Relaxed structures from a DFT study of Hf on Si's site at the single Shockley stacking fault (3,1) on (0001) in SiC (P63mc); 4H polytype

They can include metastable forms, forms that only their symmetry keeps from distorting, and reference structures, such as a clean host or a free molecule. Many lattices were held, and may come from another functional. Learned potentials proposed many of the starting structures, and made any amorphous part.

A periodic cell with the fault and a point defect at one site (144 C, 1 Hf and 143 Si atoms), relaxed in r2SCAN:
288
Lattice="9.2277 -5.3276 0 0 10.6552 0 -1.538 -0.8879 30.2142" pbc="T T T"
Si 4.614 -2.664 0.001
Si 7.69 -2.664 0.001
Si 0 0 0.001
Si 3.076 0 0.001
Si 6.152 0 0.001
Si 1.538 2.664 0.001
Si 4.614 2.664 0.001
Si 7.69 2.664 0.001
Si 0 5.327 0.001
Si 3.076 5.327 0.001
Si 6.152 5.327 0.001
Si 1.538 7.991 0.001
C 4.614 -2.664 1.893
C 7.69 -2.664 1.893
C 0 0 1.893
C 3.076 0 1.893
C 6.151 0 1.893
C 1.538 2.664 1.893
C 4.614 2.664 1.893
C 7.69 2.664 1.893
C 0 5.327 1.893
C 3.076 5.327 1.893
C 6.152 5.327 1.893
C 1.538 7.991 1.893
Si 7.69 -4.44 2.514
Si 3.076 -1.776 2.515
Si 6.152 -1.776 2.514
Si 1.538 0.888 2.515
Si 4.614 0.888 2.515
Si 7.689 0.888 2.514
Si 0 3.551 2.515
Si 3.076 3.551 2.515
Si 6.151 3.551 2.515
Si 1.538 6.215 2.514
Si 4.613 6.215 2.514
Si 0 8.879 2.514
C 7.689 -4.44 4.399
C 3.075 -1.776 4.4
C 6.151 -1.776 4.399
C 1.537 0.887 4.401
C 4.613 0.887 4.401
C 7.688 0.887 4.399
C -0.001 3.551 4.4
C 3.075 3.551 4.401
C 6.151 3.551 4.4
C 1.537 6.215 4.399
C 4.613 6.215 4.399
C -0.001 8.879 4.399
Si 6.151 -3.552 5.027
Si 1.537 -0.889 5.03
Si 4.613 -0.889 5.03
Si 7.689 -0.889 5.029
Si -0.001 1.775 5.03
Si 3.075 1.775 5.03
Si 6.151 1.775 5.03
Si 1.537 4.439 5.03
Si 4.613 4.439 5.03
Si 7.688 4.439 5.029
Si -0.001 7.103 5.027
Si 3.075 7.103 5.029
C 6.151 -3.553 6.916
C 1.537 -0.889 6.922
C 4.613 -0.889 6.922
C 7.689 -0.889 6.921
C -0.001 1.775 6.922
C 3.075 1.775 6.923
C 6.151 1.775 6.922
C 1.537 4.439 6.922
C 4.613 4.439 6.922
C 7.688 4.439 6.921
C -0.001 7.103 6.916
C 3.075 7.103 6.921
Si 7.687 -4.44 7.541
Si 3.075 -1.777 7.544
Si 6.151 -1.779 7.541
Si 1.537 0.887 7.545
Si 4.613 0.887 7.545
Si 7.691 0.888 7.541
Si -0.001 3.551 7.544
Si 3.075 3.551 7.545
Si 6.151 3.551 7.544
Si 1.535 6.216 7.541
Si 4.614 6.216 7.541
Si -0.002 8.877 7.541
C 7.685 -4.44 9.425
C 3.076 -1.776 9.431
C 6.154 -1.78 9.425
C 1.535 0.886 9.432
C 4.616 0.886 9.432
C 7.694 0.888 9.425
C 0 3.551 9.431
C 3.076 3.554 9.432
C 6.151 3.551 9.431
C 1.535 6.219 9.425
C 4.616 6.219 9.425
C -0.002 8.875 9.425
Si -0.01 -0.006 10.048
Si 6.162 -0.006 10.049
Si 3.076 5.339 10.049
Si 4.615 -2.662 10.061
Si 7.691 -2.666 10.061
Si 3.076 -0.001 10.061
Si 1.537 2.664 10.061
Si 4.615 2.664 10.061
Si 7.688 2.661 10.061
Si 0.003 5.328 10.061
Si 6.149 5.328 10.061
Si 1.536 7.993 10.061
C -0.021 -0.012 11.929
C 6.175 -0.012 11.929
C 3.077 5.353 11.929
C 4.617 -2.657 11.956
C 7.695 -2.669 11.956
C 3.077 0.002 11.957
C 1.54 2.663 11.957
C 4.613 2.664 11.957
C 7.686 2.659 11.956
C 0.008 5.327 11.956
C 6.146 5.327 11.956
C 1.536 7.998 11.956
Si 7.683 -4.445 12.58
Si 3.077 -1.773 12.583
Si 6.161 -1.779 12.58
Si 1.509 0.871 12.552
Si 4.645 0.871 12.552
Si 7.699 0.883 12.58
Si 0.003 3.551 12.583
Si 3.077 3.587 12.552
Si 6.15 3.551 12.583
Si 1.54 6.225 12.58
Si 4.614 6.225 12.58
Si -0.008 8.876 12.58
C 1.375 0.794 14.405
C 4.779 0.794 14.405
C 3.077 3.742 14.405
C 7.661 -4.448 14.473
C 3.077 -1.769 14.474
C 6.176 -1.797 14.473
C 7.722 0.879 14.473
C 0.007 3.549 14.474
C 6.148 3.549 14.475
C 1.532 6.247 14.473
C 4.623 6.247 14.473
C -0.022 8.858 14.473
Si 6.153 -3.551 15.102
Si 1.509 -0.918 15.096
Si 4.646 -0.918 15.096
Si 7.698 -0.891 15.103
Si -0.04 1.765 15.096
Hf 3.077 1.777 15.107
Si 6.195 1.765 15.096
Si 7.684 4.436 15.103
Si 1.528 4.482 15.096
Si 4.627 4.482 15.095
Si 0.001 7.104 15.102
Si 3.077 7.112 15.102
C 6.153 -3.551 16.994
C 1.539 -0.887 16.994
C 4.616 -0.887 16.994
C 7.692 -0.888 16.994
C 0.001 1.776 16.994
C 6.154 1.776 16.994
C 1.54 4.44 16.994
C 4.615 4.441 16.994
C 7.691 4.44 16.995
C 0.001 7.104 16.994
C 3.077 7.104 16.994
C 3.078 1.776 17.203
Si 4.616 -2.665 17.628
Si 7.689 -2.663 17.628
Si 0.001 0 17.629
Si 6.154 0 17.628
Si 7.693 2.664 17.628
Si 0.001 5.33 17.628
Si 3.077 5.328 17.628
Si 6.154 5.33 17.628
Si 1.538 7.99 17.628
Si 3.077 -0.018 17.67
Si 1.524 2.673 17.67
Si 4.631 2.673 17.67
C 4.616 -2.666 19.522
C 7.689 -2.663 19.522
C 0.003 0.001 19.524
C 6.151 0.001 19.524
C 7.693 2.664 19.522
C 0 5.329 19.522
C 3.077 5.326 19.524
C 6.155 5.329 19.522
C 1.539 7.989 19.522
C 3.077 -0.02 19.554
C 1.522 2.673 19.554
C 4.632 2.673 19.554
Si 6.153 -3.552 20.151
Si 1.535 -0.894 20.163
Si 4.619 -0.894 20.163
Si 7.69 -0.888 20.152
Si -0.006 1.776 20.163
Si 3.077 1.776 20.152
Si 6.16 1.776 20.164
Si 1.535 4.446 20.163
Si 4.619 4.446 20.163
Si 7.692 4.44 20.152
Si 0.001 7.103 20.151
Si 3.077 7.102 20.152
C 6.152 -3.552 22.045
C 7.691 -0.889 22.046
C 3.076 1.775 22.047
C 7.689 4.438 22.046
C 0 7.103 22.045
C 3.076 7.104 22.046
C 1.535 -0.89 22.053
C 4.618 -0.89 22.053
C -0.003 1.773 22.053
C 6.156 1.773 22.053
C 1.539 4.443 22.053
C 4.614 4.443 22.053
Si 4.615 -2.665 22.672
Si 7.689 -2.665 22.672
Si -0.002 -0.002 22.674
Si 3.076 -0.001 22.67
Si 6.155 -0.002 22.674
Si 1.538 2.663 22.67
Si 4.614 2.663 22.67
Si 7.691 2.663 22.672
Si 0 5.328 22.672
Si 3.076 5.33 22.674
Si 6.153 5.328 22.672
Si 1.538 7.99 22.672
C 4.614 -2.665 24.557
C 7.689 -2.664 24.557
C -0.001 -0.001 24.559
C 3.076 -0.001 24.556
C 6.153 -0.001 24.559
C 1.538 2.664 24.556
C 4.614 2.663 24.556
C 7.691 2.664 24.557
C -0.001 5.328 24.557
C 3.076 5.328 24.559
C 6.153 5.328 24.557
C 1.538 7.99 24.557
Si 7.69 -4.44 25.187
Si 3.076 -1.777 25.186
Si 6.152 -1.776 25.187
Si 1.538 0.888 25.186
Si 4.614 0.888 25.186
Si 7.69 0.888 25.187
Si 0 3.551 25.186
Si 3.076 3.551 25.186
Si 6.152 3.551 25.186
Si 1.538 6.215 25.187
Si 4.614 6.215 25.187
Si 0.001 8.879 25.187
C 7.69 -4.44 27.079
C 3.076 -1.776 27.078
C 6.152 -1.776 27.079
C 1.538 0.888 27.078
C 4.614 0.888 27.078
C 7.69 0.888 27.079
C 0 3.552 27.078
C 3.076 3.551 27.078
C 6.152 3.552 27.078
C 1.538 6.215 27.079
C 4.614 6.215 27.079
C 0.001 8.879 27.079
Si 4.614 -2.664 27.701
Si 7.69 -2.664 27.701
Si 0.001 0 27.7
Si 3.076 0 27.7
Si 6.152 0 27.7
Si 1.538 2.664 27.7
Si 4.614 2.664 27.7
Si 7.69 2.664 27.701
Si 0 5.327 27.701
Si 3.076 5.327 27.701
Si 6.152 5.327 27.701
Si 1.538 7.991 27.701
C 4.614 -2.664 29.586
C 7.69 -2.664 29.587
C 0 0 29.586
C 3.076 0 29.586
C 6.152 0 29.586
C 1.538 2.664 29.586
C 4.614 2.664 29.586
C 7.69 2.664 29.586
C 0 5.327 29.586
C 3.076 5.327 29.586
C 6.152 5.327 29.586
C 1.538 7.991 29.587

A periodic cell with the fault and a point defect at one site (144 C, 1 Hf and 143 Si atoms), relaxed in r2SCAN:
288
Lattice="9.2277 -5.3276 0 0 10.6552 0 -1.538 -0.8879 30.2142" pbc="T T T"
Si 4.614 -2.664 0.005
Si 7.69 -2.665 0.004
Si 0.001 -0.001 0.004
Si 3.076 -0.001 0.004
Si 6.152 -0.001 0.005
Si 1.539 2.663 0.004
Si 4.614 2.663 0.004
Si 7.69 2.663 0.005
Si 0.001 5.327 0.005
Si 3.076 5.327 0.005
Si 6.152 5.327 0.005
Si 1.538 7.991 0.004
C 4.614 -2.664 1.896
C 7.69 -2.665 1.896
C 0 -0.001 1.896
C 3.076 -0.001 1.896
C 6.152 -0.001 1.896
C 1.538 2.663 1.896
C 4.614 2.663 1.896
C 7.69 2.663 1.896
C 0 5.327 1.896
C 3.076 5.327 1.896
C 6.152 5.327 1.896
C 1.538 7.991 1.896
Si 7.69 -4.44 2.518
Si 3.076 -1.777 2.518
Si 6.152 -1.777 2.518
Si 1.538 0.887 2.518
Si 4.614 0.887 2.518
Si 7.69 0.887 2.518
Si 0 3.551 2.518
Si 3.076 3.551 2.518
Si 6.152 3.551 2.518
Si 1.538 6.215 2.518
Si 4.614 6.215 2.518
Si 0 8.879 2.518
C 7.69 -4.441 4.404
C 3.076 -1.777 4.403
C 6.152 -1.777 4.403
C 1.538 0.887 4.403
C 4.614 0.887 4.403
C 7.69 0.887 4.403
C 0 3.55 4.403
C 3.076 3.551 4.403
C 6.152 3.551 4.403
C 1.538 6.215 4.403
C 4.614 6.214 4.403
C 0 8.878 4.404
Si 6.151 -3.553 5.033
Si 1.538 -0.889 5.033
Si 4.614 -0.889 5.032
Si 7.69 -0.889 5.032
Si 0 1.775 5.033
Si 3.075 1.775 5.033
Si 6.151 1.775 5.032
Si 1.537 4.439 5.032
Si 4.613 4.438 5.032
Si 7.689 4.438 5.033
Si 0 7.102 5.033
Si 3.076 7.102 5.032
C 6.151 -3.553 6.924
C 1.537 -0.889 6.924
C 4.613 -0.89 6.924
C 7.689 -0.889 6.924
C -0.001 1.775 6.924
C 3.075 1.775 6.924
C 6.151 1.775 6.924
C 1.537 4.439 6.924
C 4.613 4.438 6.924
C 7.689 4.438 6.924
C -0.001 7.102 6.924
C 3.075 7.102 6.924
Si 7.689 -4.441 7.547
Si 3.075 -1.777 7.547
Si 6.151 -1.777 7.546
Si 1.537 0.887 7.546
Si 4.613 0.886 7.546
Si 7.688 0.887 7.546
Si -0.001 3.551 7.546
Si 3.075 3.551 7.546
Si 6.151 3.55 7.547
Si 1.538 6.215 7.546
Si 4.613 6.214 7.546
Si -0.001 8.878 7.547
C 7.69 -4.441 9.432
C 3.077 -1.778 9.433
C 6.153 -1.776 9.431
C 1.538 0.887 9.432
C 4.614 0.886 9.431
C 7.688 0.887 9.431
C 0 3.552 9.433
C 3.075 3.552 9.431
C 6.15 3.55 9.433
C 1.539 6.215 9.431
C 4.614 6.213 9.431
C 0 8.878 9.432
Si 4.617 -2.666 10.059
Si 7.69 -2.664 10.061
Si 0 -0.001 10.062
Si 3.076 -0.001 10.061
Si 6.152 -0.001 10.063
Si 1.538 2.663 10.061
Si 4.61 2.661 10.059
Si 7.689 2.663 10.061
Si 0 5.331 10.059
Si 3.076 5.327 10.063
Si 6.152 5.327 10.061
Si 1.538 7.991 10.061
C 4.622 -2.669 11.949
C 4.607 2.659 11.949
C 0.001 5.336 11.948
C 7.692 -2.663 11.953
C 0.001 0 11.956
C 3.077 -0.002 11.953
C 6.153 -0.001 11.958
C 1.537 2.664 11.953
C 7.689 2.664 11.953
C 3.077 5.327 11.958
C 6.153 5.325 11.953
C 1.54 7.992 11.953
Si 7.69 -4.44 12.577
Si 3.086 -1.782 12.566
Si 6.156 -1.778 12.579
Si 1.539 0.888 12.577
Si 4.612 0.886 12.579
Si 7.69 0.891 12.579
Si 6.143 3.546 12.566
Si 0.001 3.563 12.566
Si 3.074 3.55 12.579
Si 1.539 6.218 12.579
Si 4.617 6.213 12.579
Si 0.001 8.879 12.577
C 3.098 -1.788 14.441
C 6.132 3.539 14.441
C 0.001 3.576 14.441
C 7.692 -4.44 14.468
C 6.16 -1.778 14.469
C 1.538 0.887 14.468
C 4.61 0.883 14.469
C 7.689 0.895 14.469
C 3.071 3.55 14.469
C 1.541 6.222 14.469
C 4.62 6.211 14.469
C 0.001 8.881 14.468
Si 6.156 -3.554 15.098
Si 1.569 -0.905 15.066
Si 4.623 -0.894 15.093
Si 7.692 -0.879 15.093
Si 0.001 1.81 15.066
Si 3.074 1.774 15.098
Si 6.144 1.772 15.093
Si 1.538 4.449 15.093
Si 4.608 4.434 15.093
Si 7.661 4.422 15.066
Si 0.001 7.107 15.098
Si 3.086 7.099 15.093
C 1.703 -0.983 16.919
C 0.002 1.965 16.919
C 7.527 4.345 16.919
C 6.16 -3.556 16.991
C 4.647 -0.898 16.986
C 7.684 -0.856 16.986
C 3.07 1.771 16.991
C 6.129 1.753 16.986
C 4.583 4.429 16.986
C 1.546 4.472 16.986
C 0.001 7.111 16.991
C 3.102 7.081 16.986
Si 4.623 -2.669 17.62
Si 7.683 -2.62 17.614
Hf 0.001 -0.001 17.628
Si 3.119 -0.016 17.613
Si 6.153 0 17.62
Si 7.657 2.635 17.614
Si 1.547 2.708 17.613
Si 4.607 2.659 17.62
Si 0.001 5.337 17.62
Si 3.077 5.327 17.62
Si 6.111 5.312 17.614
Si 1.573 7.962 17.613
C 4.616 -2.665 19.517
C 7.693 -2.661 19.517
C 3.078 -0.004 19.517
C 6.153 -0.001 19.516
C 1.537 2.666 19.517
C 4.613 2.662 19.517
C 7.687 2.664 19.517
C 0.001 5.329 19.517
C 3.077 5.327 19.516
C 6.151 5.324 19.517
C 1.543 7.991 19.517
C 0.001 -0.001 19.716
Si 6.154 -3.553 20.147
Si 4.618 -0.89 20.15
Si 7.69 -0.885 20.15
Si 3.076 1.775 20.147
Si 6.149 1.773 20.15
Si 1.539 4.443 20.15
Si 4.611 4.438 20.15
Si 0.001 7.104 20.147
Si 3.08 7.101 20.15
Si 1.557 -0.899 20.192
Si 0.001 1.797 20.192
Si 7.672 4.428 20.193
C 6.155 -3.554 22.044
C 4.617 -0.89 22.044
C 7.69 -0.886 22.044
C 3.074 1.773 22.044
C 6.15 1.773 22.044
C 1.539 4.442 22.044
C 4.611 4.438 22.044
C 0 7.106 22.044
C 3.078 7.101 22.044
C 1.555 -0.898 22.076
C 0.001 1.794 22.076
C 7.674 4.43 22.076
Si 4.616 -2.666 22.668
Si 7.687 -2.658 22.68
Si 0.001 -0.001 22.67
Si 3.084 -0.001 22.68
Si 6.152 -0.001 22.669
Si 1.542 2.67 22.68
Si 4.613 2.662 22.668
Si 7.686 2.657 22.68
Si 0 5.329 22.668
Si 3.076 5.327 22.669
Si 6.145 5.326 22.68
Si 1.542 7.984 22.68
C 4.614 -2.664 24.556
C 7.687 -2.663 24.563
C 0.001 -0.001 24.559
C 3.08 0.001 24.563
C 6.152 -0.001 24.557
C 1.542 2.665 24.563
C 4.615 2.663 24.556
C 7.69 2.659 24.563
C 0 5.326 24.556
C 3.076 5.327 24.557
C 6.149 5.329 24.563
C 1.539 7.986 24.563
Si 7.69 -4.44 25.189
Si 3.077 -1.777 25.189
Si 6.15 -1.776 25.19
Si 1.539 0.887 25.189
Si 4.617 0.889 25.19
Si 7.691 0.885 25.19
Si 0.001 3.551 25.189
Si 3.079 3.552 25.19
Si 6.152 3.551 25.189
Si 1.538 6.212 25.19
Si 4.612 6.216 25.19
Si 0.001 8.878 25.189
C 7.69 -4.44 27.081
C 3.077 -1.777 27.081
C 6.151 -1.776 27.082
C 1.539 0.887 27.081
C 4.616 0.888 27.082
C 7.691 0.886 27.082
C 0.001 3.551 27.081
C 3.078 3.552 27.082
C 6.153 3.551 27.081
C 1.538 6.213 27.082
C 4.613 6.216 27.082
C 0.001 8.878 27.081
Si 4.614 -2.664 27.704
Si 7.69 -2.664 27.703
Si 0.001 -0.001 27.703
Si 3.077 0 27.703
Si 6.152 -0.001 27.705
Si 1.539 2.663 27.703
Si 4.615 2.664 27.704
Si 7.691 2.663 27.703
Si 0.001 5.326 27.704
Si 3.077 5.327 27.705
Si 6.152 5.327 27.703
Si 1.539 7.99 27.703
C 4.614 -2.664 29.59
C 7.69 -2.665 29.589
C 0.001 -0.001 29.589
C 3.077 -0.001 29.589
C 6.152 -0.001 29.59
C 1.539 2.663 29.589
C 4.615 2.663 29.59
C 7.69 2.663 29.589
C 0.001 5.327 29.59
C 3.076 5.327 29.59
C 6.152 5.327 29.589
C 1.539 7.991 29.589

A periodic cell with the fault and a point defect at one site (144 C, 1 Hf and 143 Si atoms), relaxed in r2SCAN:
288
Lattice="9.2277 -5.3276 0 0 10.6552 0 -1.538 -0.8879 30.2142" pbc="T T T"
Si 4.614 -2.664 -0.001
Si 7.69 -2.664 -0.001
Si 0 0 -0.001
Si 3.076 0 -0.001
Si 6.152 0 -0.001
Si 1.538 2.664 -0.001
Si 4.614 2.664 -0.001
Si 7.69 2.664 -0.001
Si 0 5.327 -0.001
Si 3.076 5.327 -0.001
Si 6.152 5.328 -0.001
Si 1.538 7.991 -0.001
C 4.613 -2.664 1.891
C 7.69 -2.664 1.891
C 0 0 1.892
C 3.076 0 1.892
C 6.151 0 1.891
C 1.538 2.663 1.892
C 4.614 2.664 1.891
C 7.69 2.664 1.891
C 0 5.327 1.891
C 3.076 5.327 1.891
C 6.152 5.328 1.891
C 1.538 7.991 1.891
Si 7.69 -4.439 2.514
Si 3.075 -1.776 2.514
Si 6.151 -1.776 2.512
Si 1.538 0.888 2.515
Si 4.613 0.888 2.514
Si 7.69 0.888 2.511
Si 0 3.551 2.514
Si 3.076 3.551 2.514
Si 6.152 3.552 2.512
Si 1.538 6.215 2.512
Si 4.614 6.215 2.511
Si 0 8.879 2.514
C 7.689 -4.44 4.401
C 3.074 -1.776 4.401
C 6.15 -1.776 4.396
C 1.537 0.887 4.402
C 4.612 0.888 4.401
C 7.689 0.887 4.396
C -0.001 3.55 4.401
C 3.075 3.55 4.401
C 6.151 3.552 4.396
C 1.537 6.214 4.396
C 4.613 6.215 4.396
C 0 8.879 4.401
Si 6.149 -3.551 5.026
Si 1.537 -0.887 5.033
Si 4.613 -0.889 5.028
Si 7.687 -0.888 5.026
Si 0 1.774 5.033
Si 3.073 1.774 5.033
Si 6.152 1.776 5.026
Si 1.537 4.439 5.028
Si 4.614 4.44 5.026
Si 7.688 4.439 5.028
Si -0.001 7.101 5.026
Si 3.074 7.101 5.026
C 6.147 -3.55 6.916
C 1.537 -0.887 6.93
C 4.613 -0.888 6.92
C 7.684 -0.887 6.916
C 0 1.774 6.93
C 3.073 1.774 6.93
C 6.154 1.778 6.916
C 1.537 4.439 6.92
C 4.617 4.441 6.916
C 7.689 4.439 6.92
C -0.001 7.099 6.916
C 3.074 7.099 6.917
Si 7.682 -4.438 7.539
Si 3.076 -1.784 7.539
Si 6.149 -1.776 7.545
Si 4.62 0.89 7.539
Si 7.689 0.887 7.542
Si -0.007 3.556 7.539
Si 3.08 3.556 7.539
Si 6.152 3.552 7.545
Si 1.537 6.213 7.545
Si 4.613 6.215 7.542
Si -0.003 8.872 7.539
Si 1.537 0.887 7.567
C 7.674 -4.435 9.418
C 3.079 -1.792 9.418
C 6.151 -1.776 9.434
C 4.629 0.892 9.418
C 7.689 0.888 9.428
C -0.012 3.562 9.418
C 3.087 3.562 9.418
C 6.152 3.552 9.434
C 1.537 6.215 9.434
C 4.613 6.215 9.428
C -0.004 8.863 9.418
C 1.537 0.888 9.487
Si -0.046 -0.027 10.044
Si 3.121 -0.027 10.044
Si 1.538 2.717 10.044
Si 4.619 -2.671 10.067
Si 7.689 -2.664 10.061
Si 6.16 -0.001 10.067
Si 4.614 2.664 10.061
Si 7.684 2.657 10.067
Si -0.004 5.335 10.067
Si 3.079 5.335 10.067
Si 6.143 5.327 10.067
Si 1.538 7.991 10.061
C -0.188 -0.109 11.889
C 3.264 -0.108 11.889
C 1.538 2.881 11.889
C 4.639 -2.691 11.963
C 7.697 -2.668 11.959
C 6.188 -0.008 11.963
C 7.665 2.637 11.963
C 4.607 2.66 11.959
C 6.116 5.32 11.963
C -0.011 5.363 11.963
C 3.087 5.363 11.963
C 1.538 8 11.959
Hf 1.538 0.888 12.522
Si 7.643 -4.451 12.584
Si 3.11 -1.811 12.584
Si 6.159 -1.78 12.587
Si 4.662 0.877 12.584
Si 7.69 0.888 12.595
Si 6.145 3.548 12.587
Si -0.014 3.599 12.584
Si 3.09 3.599 12.584
Si 1.538 6.224 12.587
Si 4.614 6.216 12.595
Si -0.033 8.844 12.584
C 7.688 -4.439 14.479
C 3.078 -1.778 14.479
C 6.154 -1.776 14.479
C 4.617 0.888 14.479
C 7.691 0.888 14.485
C -0.001 3.554 14.479
C 3.078 3.554 14.479
C 6.152 3.551 14.479
C 1.539 6.217 14.479
C 4.615 6.216 14.485
C 0 8.877 14.479
C 1.539 0.888 14.638
Si 6.151 -3.55 15.11
Si 1.539 -0.899 15.136
Si 4.616 -0.888 15.106
Si 7.689 -0.887 15.11
Si -0.009 1.782 15.136
Si 3.087 1.782 15.136
Si 6.154 1.777 15.11
Si 1.539 4.441 15.106
Si 4.617 4.441 15.11
Si 7.69 4.439 15.106
Si 0.001 7.102 15.11
Si 3.077 7.102 15.11
C 6.151 -3.55 16.999
C 1.539 -0.903 17.02
C 4.614 -0.887 16.996
C 7.688 -0.888 16.999
C -0.013 1.784 17.02
C 3.091 1.784 17.02
C 6.154 1.778 16.999
C 1.539 4.439 16.996
C 4.617 4.44 16.999
C 7.691 4.44 16.996
C 0.002 7.102 16.999
C 3.076 7.102 16.999
Si 4.613 -2.664 17.628
Si 7.684 -2.66 17.64
Si 0 0 17.633
Si 3.078 0 17.633
Si 6.152 0.002 17.628
Si 1.539 2.665 17.633
Si 4.622 2.668 17.64
Si 7.693 2.664 17.628
Si 0 5.326 17.628
Si 3.078 5.326 17.628
Si 6.154 5.33 17.628
Si 1.539 7.983 17.64
C 4.613 -2.664 19.522
C 7.686 -2.661 19.529
C 0 0 19.525
C 3.077 0 19.525
C 6.152 0.001 19.522
C 1.539 2.664 19.525
C 4.619 2.666 19.529
C 7.692 2.664 19.522
C 0 5.326 19.521
C 3.077 5.326 19.522
C 6.153 5.329 19.522
C 1.539 7.987 19.529
Si 6.15 -3.551 20.153
Si 1.539 -0.89 20.151
Si 4.615 -0.888 20.151
Si 7.689 -0.887 20.153
Si -0.001 1.777 20.151
Si 3.078 1.777 20.152
Si 6.154 1.776 20.153
Si 1.539 4.44 20.151
Si 4.616 4.441 20.153
Si 7.69 4.44 20.151
Si 0 7.101 20.153
Si 3.077 7.102 20.153
C 6.151 -3.553 22.044
C 1.538 -0.889 22.044
C 4.614 -0.889 22.043
C 7.689 -0.888 22.044
C -0.001 1.775 22.043
C 3.076 1.775 22.044
C 6.152 1.775 22.044
C 1.538 4.44 22.043
C 4.614 4.44 22.044
C 7.689 4.439 22.043
C -0.001 7.102 22.044
C 3.076 7.102 22.044
Si 4.614 -2.664 22.667
Si 7.689 -2.664 22.666
Si 0 -0.001 22.666
Si 3.076 -0.001 22.666
Si 6.152 0 22.667
Si 1.538 2.663 22.666
Si 4.614 2.663 22.666
Si 7.69 2.663 22.667
Si 0 5.327 22.667
Si 3.076 5.327 22.667
Si 6.151 5.327 22.667
Si 1.538 7.991 22.666
C 4.613 -2.664 24.553
C 7.689 -2.664 24.552
C -0.001 -0.001 24.552
C 3.075 -0.001 24.552
C 6.151 -0.001 24.553
C 1.537 2.663 24.552
C 4.613 2.663 24.553
C 7.689 2.663 24.553
C -0.001 5.327 24.553
C 3.075 5.327 24.553
C 6.151 5.327 24.553
C 1.537 7.991 24.552
Si 7.689 -4.44 25.182
Si 3.075 -1.776 25.182
Si 6.151 -1.777 25.183
Si 1.537 0.887 25.182
Si 4.613 0.887 25.182
Si 7.689 0.887 25.182
Si -0.001 3.551 25.182
Si 3.075 3.551 25.182
Si 6.151 3.551 25.182
Si 1.538 6.215 25.183
Si 4.613 6.215 25.182
Si 0 8.879 25.182
C 7.69 -4.44 27.075
C 3.075 -1.776 27.075
C 6.152 -1.776 27.075
C 1.537 0.887 27.074
C 4.613 0.887 27.075
C 7.689 0.887 27.075
C 0 3.551 27.075
C 3.075 3.551 27.075
C 6.151 3.551 27.075
C 1.538 6.215 27.075
C 4.614 6.215 27.075
C 0 8.879 27.075
Si 4.614 -2.664 27.697
Si 7.69 -2.664 27.697
Si 0 0 27.697
Si 3.075 0 27.697
Si 6.151 0 27.697
Si 1.538 2.663 27.697
Si 4.613 2.663 27.697
Si 7.69 2.663 27.697
Si 0 5.327 27.697
Si 3.076 5.327 27.697
Si 6.152 5.327 27.697
Si 1.538 7.991 27.697
C 4.614 -2.664 29.584
C 7.69 -2.664 29.584
C 0 0 29.584
C 3.076 0 29.584
C 6.152 0 29.584
C 1.538 2.663 29.584
C 4.614 2.664 29.584
C 7.69 2.664 29.584
C 0 5.327 29.584
C 3.076 5.328 29.584
C 6.152 5.328 29.584
C 1.538 7.992 29.584
